Relaxed point defects in BaCsTa2FO6 (P4/mmm)

Each is one defect in a periodic cell, named by the atoms that it adds and removes. Nearby atoms may have rearranged, and its site needn't be the most stable one. Unless it was free, the lattice is the bulk crystal's, which may come from another functional.

O in place of one F atom (Ba16Cs16F15O97Ta32, charge -1), relaxed in r2SCAN:
176
Lattice="-15.5129 0 0 0 -15.5129 0 -7.7564 -7.7564 11.9029" pbc="T T T"
Ba -15.481 -15.481 -0.001
Ba -11.666 -15.482 -0.001
F -9.669 -13.574 0.009
F -5.817 -13.574 0.004
F -1.964 -13.575 0.005
Ba -15.48 -11.668 0.001
Ba -11.666 -11.667 0.001
Ba -7.756 -11.63 0.003
Ba -3.877 -11.631 0.003
F -13.573 -9.671 0.01
F -9.685 -9.686 0.003
F -5.816 -9.691 0.003
F -1.948 -9.687 0.003
Ba -11.63 -7.758 0.003
Ba -7.753 -7.754 0.003
Ba -3.88 -7.755 0.002
Ba -0.004 -7.758 0.003
F -13.573 -5.818 0.003
F -9.689 -5.818 0.002
F -5.817 -5.818 0.002
F -1.944 -5.818 0.002
Ba -11.629 -3.878 0.001
Ba -7.753 -3.882 0.002
Ba -3.88 -3.882 0.002
Ba -0.005 -3.878 0.001
F -9.685 -1.949 0.001
F -5.817 -1.945 0.002
F -1.948 -1.949 0.001
Ba -7.757 -0.005 0.002
Ba -3.877 -0.005 0.002
O -13.573 -15.552 2.083
O -9.678 -15.519 2.095
O -5.817 -15.518 2.091
O -1.955 -15.519 2.094
O -15.549 -13.575 2.088
O -11.597 -13.575 2.086
O -7.746 -13.574 2.075
O -3.887 -13.575 2.074
O -13.573 -11.599 2.092
O -9.678 -11.63 2.096
O -5.816 -11.631 2.092
O -1.955 -11.63 2.095
O -15.517 -9.68 2.095
O -11.628 -9.679 2.096
O -7.751 -9.687 2.082
O -3.882 -9.688 2.082
O -9.686 -7.752 2.082
O -5.816 -7.753 2.086
O -1.946 -7.753 2.082
O -13.573 -7.747 2.076
O -15.516 -5.818 2.089
O -11.63 -5.818 2.09
O -7.751 -5.818 2.086
O -3.882 -5.818 2.085
O -13.573 -3.888 2.072
O -9.686 -3.883 2.081
O -5.816 -3.883 2.086
O -1.947 -3.883 2.081
O -15.517 -1.957 2.092
O -11.629 -1.957 2.092
O -7.751 -1.948 2.081
O -3.882 -1.948 2.081
Ta -13.573 -13.575 2.42
Ta -9.686 -13.575 2.567
Ta -5.817 -13.575 2.563
Ta -1.948 -13.575 2.568
Ta -13.573 -9.687 2.568
Ta -9.693 -9.694 2.565
Ta -5.816 -9.693 2.568
Ta -1.94 -9.695 2.565
Ta -13.573 -5.817 2.562
Ta -9.691 -5.818 2.567
Ta -5.816 -5.818 2.573
Ta -1.942 -5.818 2.567
Ta -13.573 -1.949 2.567
Ta -9.693 -1.942 2.563
Ta -5.817 -1.944 2.567
Ta -1.94 -1.942 2.563
O -13.572 -13.581 4.211
O -17.457 -17.46 4.338
O -13.574 -17.472 4.343
O -9.689 -17.461 4.338
O -5.817 -17.461 4.341
O -17.471 -13.576 4.344
O -9.677 -13.575 4.344
O -5.817 -13.575 4.339
O -17.458 -9.69 4.339
O -13.573 -9.675 4.345
O -9.687 -9.689 4.34
O -5.817 -9.688 4.342
O -17.459 -5.818 4.341
O -13.573 -5.816 4.338
O -9.687 -5.817 4.342
O -5.817 -5.818 4.348
Cs -15.497 -15.499 5.894
Cs -11.649 -15.499 5.893
Cs -15.497 -11.651 5.893
Cs -11.65 -11.651 5.893
Cs -19.407 -19.408 6.02
Cs -15.517 -19.387 5.953
Cs -11.63 -19.387 5.953
Cs -7.739 -19.409 6.02
Cs -19.386 -15.518 5.952
Cs -7.761 -15.518 5.952
Cs -19.386 -11.63 5.954
Cs -7.761 -11.631 5.953
Cs -15.517 -7.761 5.953
Cs -11.63 -7.762 5.952
Cs -19.408 -7.739 6.02
Cs -7.739 -7.74 6.021
O -17.444 -17.445 7.569
O -13.573 -17.445 7.566
O -9.702 -17.445 7.569
O -5.817 -17.425 7.56
O -17.444 -13.574 7.566
O -13.573 -13.574 7.559
O -9.703 -13.575 7.565
O -5.817 -13.576 7.569
O -17.443 -9.703 7.567
O -13.574 -9.703 7.565
O -9.705 -9.704 7.567
O -5.818 -9.72 7.56
O -17.426 -5.816 7.56
O -13.574 -5.817 7.57
O -9.723 -5.817 7.56
O -5.815 -5.817 7.704
Ta -17.441 -21.33 9.337
Ta -13.574 -21.33 9.346
Ta -9.707 -21.331 9.336
Ta -17.449 -17.45 9.344
Ta -9.697 -17.45 9.343
Ta -21.33 -17.441 9.337
Ta -13.573 -17.449 9.341
Ta -21.33 -13.575 9.345
Ta -17.448 -13.574 9.341
Ta -13.573 -13.574 9.335
Ta -9.699 -13.575 9.34
Ta -21.33 -9.707 9.337
Ta -17.449 -9.698 9.342
Ta -13.574 -9.7 9.34
Ta -9.698 -9.698 9.342
Ta -21.33 -21.33 9.5
O -19.347 -21.33 9.818
O -15.502 -21.33 9.837
O -11.645 -21.331 9.836
O -7.798 -21.331 9.813
O -17.433 -19.386 9.813
O -13.573 -19.387 9.818
O -9.713 -19.386 9.812
O -21.329 -19.349 9.816
O -19.385 -17.434 9.813
O -15.508 -17.443 9.827
O -11.639 -17.444 9.826
O -7.761 -17.435 9.814
O -21.33 -15.504 9.837
O -17.442 -15.509 9.826
O -13.573 -15.509 9.822
O -9.705 -15.509 9.825
O -19.387 -13.575 9.817
O -15.508 -13.575 9.822
O -11.639 -13.575 9.822
O -7.76 -13.575 9.817
O -21.33 -11.646 9.833
O -17.442 -11.64 9.825
O -13.573 -11.64 9.821
O -9.705 -11.64 9.824
O -19.385 -9.715 9.81
O -15.508 -9.706 9.826
O -11.639 -9.706 9.826
O -7.762 -9.714 9.81
O -21.329 -7.799 9.814
O -17.433 -7.762 9.811
O -13.574 -7.761 9.817
O -9.714 -7.762 9.811
O -21.331 -21.33 11.881
F -21.33 -9.723 11.899

One Ba vacancy (Ba15Cs16F16O96Ta32, charge -2), loosely relaxed in r2SCAN:
175
Lattice="-15.5129 0 0 0 -15.5129 0 -7.7564 -7.7564 11.9029" pbc="T T T"
F -9.701 -13.577 -0.001
F -5.812 -13.577 0
F -1.971 -13.542 0.002
Ba -7.756 -11.639 -0.001
Ba -3.871 -11.642 0
F -13.577 -9.701 -0.001
F -9.691 -9.691 -0.001
F -5.822 -9.691 -0.001
F -1.936 -9.701 -0.001
Ba -11.639 -7.756 0
Ba -7.756 -7.756 -0.001
Ba -3.874 -7.756 -0.001
Ba 0 -7.756 -0.001
F -13.577 -5.811 0
F -9.691 -5.822 0
F -1.936 -5.812 -0.001
Ba -11.642 -3.871 0.001
Ba -7.756 -3.874 -0.001
Ba 0 -3.759 0
F -13.542 -1.971 0.012
F -9.701 -1.936 -0.001
Ba -11.754 0 -0.001
Ba -7.756 0 -0.001
Ba -3.759 0 -0.001
O -9.698 -15.512 2.078
O -5.815 -15.512 2.078
O -11.626 -13.554 2.076
O -7.757 -13.572 2.065
O -3.888 -13.555 2.078
O -13.555 -11.626 2.075
O -9.684 -11.627 2.078
O -5.829 -11.627 2.078
O -1.958 -11.625 2.078
O -15.513 -9.698 2.078
O -11.627 -9.684 2.078
O -7.756 -9.688 2.075
O -3.885 -9.684 2.078
O -13.573 -7.757 2.065
O -9.688 -7.756 2.075
O -5.824 -7.756 2.075
O -1.94 -7.756 2.065
O -15.513 -5.815 2.079
O -11.627 -5.829 2.079
O -7.756 -5.824 2.074
O -3.885 -5.828 2.077
O -13.555 -3.889 2.079
O -9.684 -3.885 2.079
O -5.828 -3.885 2.077
O -1.958 -3.888 2.077
O -11.624 -1.957 2.079
O -3.888 -1.957 2.076
O -7.756 -1.94 2.064
O -13.52 -15.511 2.201
O -1.992 -15.513 2.201
O -15.512 -13.52 2.201
O -15.514 -1.992 2.201
Ta -9.703 -13.576 2.549
Ta -5.81 -13.576 2.549
Ta -13.576 -9.703 2.549
Ta -1.936 -9.703 2.549
Ta -13.576 -5.811 2.55
Ta -1.937 -5.81 2.549
Ta -9.703 -1.936 2.55
Ta -5.81 -1.937 2.549
Ta -13.587 -13.587 2.57
Ta -1.925 -13.587 2.567
Ta -9.695 -9.694 2.56
Ta -5.818 -9.694 2.56
Ta -9.694 -5.818 2.56
Ta -5.818 -5.818 2.559
Ta -13.588 -1.925 2.565
Ta -1.926 -1.926 2.568
O -17.482 -17.482 4.348
O -13.545 -17.48 4.345
O -9.693 -17.447 4.327
O -5.817 -17.448 4.326
O -9.696 -13.577 4.326
O -5.819 -13.578 4.327
O -17.48 -13.544 4.347
O -13.544 -13.543 4.35
O -17.447 -9.694 4.327
O -13.578 -9.696 4.326
O -9.694 -9.694 4.335
O -5.819 -9.693 4.335
O -17.448 -5.818 4.326
O -13.578 -5.82 4.327
O -9.693 -5.819 4.335
O -5.819 -5.819 4.334
Cs -15.513 -15.513 5.93
Cs -11.628 -15.513 5.946
Cs -7.757 -15.512 5.95
Cs -3.885 -15.512 5.946
Cs -15.513 -11.628 5.948
Cs -3.878 -11.635 5.948
Cs -15.513 -7.757 5.95
Cs -15.512 -3.885 5.946
Cs -11.635 -3.878 5.948
Cs -7.756 -19.385 5.956
Cs -3.879 -19.391 5.954
Cs -11.634 -11.634 5.953
Cs -7.758 -11.641 5.954
Cs -19.385 -7.756 5.956
Cs -11.641 -7.758 5.956
Cs -7.756 -7.756 5.972
O -13.576 -17.45 7.567
O -9.692 -17.451 7.575
O -17.45 -17.449 7.567
O -5.822 -17.448 7.574
O -17.451 -13.575 7.567
O -13.576 -13.576 7.567
O -9.691 -13.575 7.575
O -5.822 -13.573 7.576
O -17.453 -9.692 7.575
O -13.576 -9.691 7.575
O -9.724 -9.725 7.555
O -5.788 -9.726 7.552
O -17.45 -5.822 7.574
O -13.574 -5.821 7.575
O -9.725 -5.787 7.554
O -5.788 -5.788 7.556
Ta -21.344 -21.343 9.337
Ta -9.682 -21.343 9.333
Ta -17.451 -17.451 9.342
Ta -13.575 -17.451 9.342
Ta -17.452 -13.575 9.342
Ta -13.575 -13.575 9.342
Ta -21.344 -9.682 9.332
Ta -9.682 -9.682 9.335
Ta -17.459 -21.333 9.352
Ta -13.566 -21.333 9.352
Ta -21.333 -17.458 9.352
Ta -9.694 -17.459 9.352
Ta -21.333 -13.566 9.353
Ta -9.693 -13.566 9.352
Ta -17.46 -9.693 9.353
Ta -13.567 -9.693 9.352
O -7.757 -21.277 9.701
O -7.756 -9.749 9.701
O -21.277 -7.758 9.7
O -9.75 -7.756 9.7
O -19.38 -21.311 9.823
O -15.513 -21.33 9.837
O -11.645 -21.311 9.825
O -21.312 -19.38 9.822
O -17.441 -19.384 9.823
O -13.585 -19.384 9.823
O -9.715 -19.381 9.824
O -7.757 -17.453 9.823
O -19.384 -17.44 9.823
O -15.513 -17.445 9.827
O -11.642 -17.441 9.824
O -21.329 -15.512 9.837
O -17.445 -15.513 9.827
O -13.581 -15.513 9.827
O -9.697 -15.513 9.837
O -19.384 -13.585 9.824
O -15.513 -13.581 9.827
O -11.642 -13.585 9.823
O -7.757 -13.571 9.824
O -21.312 -11.644 9.826
O -17.441 -11.642 9.824
O -13.586 -11.642 9.823
O -9.714 -11.645 9.823
O -19.382 -9.715 9.826
O -15.513 -9.697 9.837
O -11.645 -9.715 9.823
O -17.454 -7.757 9.823
O -13.572 -7.757 9.823
F -21.298 -21.297 11.885
Ba -7.756 -19.51 11.902
Ba -19.398 -19.398 11.901
F -13.579 -13.578 11.901
Ba -11.628 -11.628 11.901
F -13.568 -9.692 11.902
F -9.728 -9.728 11.896

Cs in place of one Ba atom (Ba15Cs17F16O96Ta32, charge -1), loosely relaxed in r2SCAN:
176
Lattice="-15.5129 0 0 0 -15.5129 0 -7.7564 -7.7564 11.9029" pbc="T T T"
F -5.811 -13.576 0
F -1.999 -13.514 0.012
Ba -0.001 -11.685 -0.001
Ba -7.757 -11.636 -0.001
Ba -3.882 -11.63 0
F -13.577 -9.703 -0.001
F -9.691 -9.691 -0.001
F -5.823 -9.691 0
F -1.936 -9.703 -0.001
Ba -11.637 -7.756 -0.001
Ba -7.757 -7.756 -0.001
Ba -3.877 -7.756 -0.001
Ba 0 -7.756 -0.001
F -13.577 -5.81 0
F -9.691 -5.822 -0.001
F -1.936 -5.81 -0.001
Ba -11.631 -3.882 -0.001
Ba -7.757 -3.876 -0.001
Ba -3.882 -3.882 -0.001
Ba 0 -3.828 0
F -13.514 -1.999 0
F -1.999 -1.999 -0.001
F -9.703 -1.936 -0.001
F -5.81 -1.936 0
Ba -7.757 0 -0.001
Ba -3.828 0 0
Cs 0 0 -0.001
O -9.7 -15.512 2.077
O -5.814 -15.512 2.078
O -11.628 -13.558 2.09
O -7.757 -13.575 2.068
O -3.887 -13.558 2.093
O -13.558 -11.627 2.091
O -9.687 -11.63 2.081
O -5.826 -11.63 2.082
O -1.954 -11.625 2.093
O -15.513 -9.699 2.077
O -11.631 -9.686 2.081
O -7.757 -9.69 2.076
O -3.882 -9.686 2.082
O -13.575 -7.756 2.068
O -9.691 -7.756 2.076
O -5.822 -7.756 2.076
O -1.937 -7.756 2.068
O -15.513 -5.813 2.077
O -11.63 -5.826 2.081
O -7.756 -5.821 2.076
O -3.882 -5.826 2.081
O -13.558 -3.886 2.092
O -9.687 -3.882 2.082
O -5.826 -3.882 2.081
O -1.954 -3.886 2.092
O -11.627 -1.954 2.092
O -3.886 -1.954 2.092
O -7.756 -1.937 2.068
O -13.526 -15.512 2.218
O -1.987 -15.513 2.218
O -15.512 -13.525 2.217
O -15.513 -1.987 2.217
Ta -13.569 -13.568 2.608
Ta -9.697 -13.574 2.558
Ta -5.817 -13.574 2.559
Ta -1.945 -13.568 2.603
Ta -13.575 -9.697 2.558
Ta -9.694 -9.694 2.56
Ta -5.819 -9.693 2.561
Ta -1.938 -9.696 2.559
Ta -13.575 -5.816 2.558
Ta -9.694 -5.819 2.56
Ta -5.819 -5.819 2.561
Ta -1.938 -5.816 2.558
Ta -13.568 -1.944 2.605
Ta -9.696 -1.938 2.558
Ta -5.817 -1.938 2.558
Ta -1.945 -1.944 2.605
O -9.686 -17.447 4.333
O -5.827 -17.448 4.333
O -9.688 -13.577 4.333
O -5.828 -13.578 4.334
O -17.447 -9.684 4.334
O -13.577 -9.687 4.333
O -9.692 -9.691 4.334
O -5.822 -9.691 4.334
O -17.448 -5.826 4.333
O -13.578 -5.827 4.333
O -9.691 -5.821 4.334
O -5.821 -5.821 4.334
O -17.497 -17.498 4.38
O -13.528 -17.497 4.38
O -17.497 -13.528 4.378
O -13.528 -13.527 4.382
Cs -7.756 -19.378 5.94
Cs -15.514 -15.513 5.944
Cs -7.758 -15.513 5.95
Cs -7.757 -11.647 5.941
Cs -3.879 -11.635 5.949
Cs -19.379 -7.756 5.942
Cs -11.648 -7.757 5.94
Cs -11.635 -3.878 5.949
Cs -11.622 -15.513 5.962
Cs -3.891 -15.512 5.96
Cs -15.513 -11.622 5.961
Cs -11.635 -11.634 5.952
Cs -15.513 -7.756 5.95
Cs -7.756 -7.755 5.958
Cs -15.513 -3.891 5.961
Cs -3.879 -3.878 5.953
O -9.742 -9.741 7.522
O -5.772 -9.742 7.522
O -9.742 -5.771 7.52
O -5.773 -5.772 7.524
O -17.448 -17.448 7.567
O -13.578 -17.448 7.567
O -9.692 -17.443 7.569
O -5.822 -17.441 7.568
O -17.449 -13.578 7.567
O -13.578 -13.578 7.567
O -9.692 -13.583 7.568
O -5.822 -13.583 7.568
O -17.443 -9.692 7.568
O -13.583 -9.691 7.568
O -17.442 -5.821 7.568
O -13.582 -5.822 7.569
Ta -21.325 -21.325 9.299
Ta -17.453 -21.331 9.343
Ta -13.573 -21.331 9.344
Ta -9.702 -21.325 9.294
Ta -21.332 -17.452 9.343
Ta -17.451 -17.45 9.341
Ta -13.576 -17.451 9.341
Ta -9.695 -17.453 9.344
Ta -21.332 -13.573 9.343
Ta -17.451 -13.576 9.341
Ta -13.576 -13.576 9.341
Ta -9.695 -13.573 9.343
Ta -21.325 -9.701 9.296
Ta -17.453 -9.695 9.343
Ta -13.573 -9.695 9.344
Ta -9.701 -9.701 9.297
O -7.758 -21.283 9.684
O -7.757 -9.744 9.684
O -21.283 -7.757 9.684
O -9.744 -7.756 9.684
O -19.382 -21.316 9.808
O -15.513 -21.332 9.834
O -11.642 -21.316 9.811
O -21.316 -19.382 9.808
O -17.443 -19.387 9.82
O -13.583 -19.387 9.821
O -9.711 -19.384 9.811
O -7.757 -17.456 9.824
O -19.388 -17.443 9.82
O -15.513 -17.448 9.825
O -11.639 -17.444 9.821
O -21.332 -15.513 9.834
O -17.448 -15.513 9.825
O -13.579 -15.513 9.825
O -9.695 -15.513 9.833
O -19.388 -13.583 9.82
O -15.513 -13.579 9.825
O -11.639 -13.583 9.82
O -7.757 -13.57 9.825
O -21.316 -11.643 9.81
O -17.443 -11.639 9.82
O -13.583 -11.639 9.82
O -9.711 -11.643 9.809
O -19.383 -9.711 9.81
O -15.513 -9.694 9.834
O -11.643 -9.711 9.81
O -17.456 -7.757 9.824
O -13.57 -7.757 9.825
F -21.27 -21.27 11.887
F -17.46 -21.334 11.901
Ba -19.387 -19.387 11.901
F -13.579 -13.579 11.902
Ba -19.442 -7.757 11.902
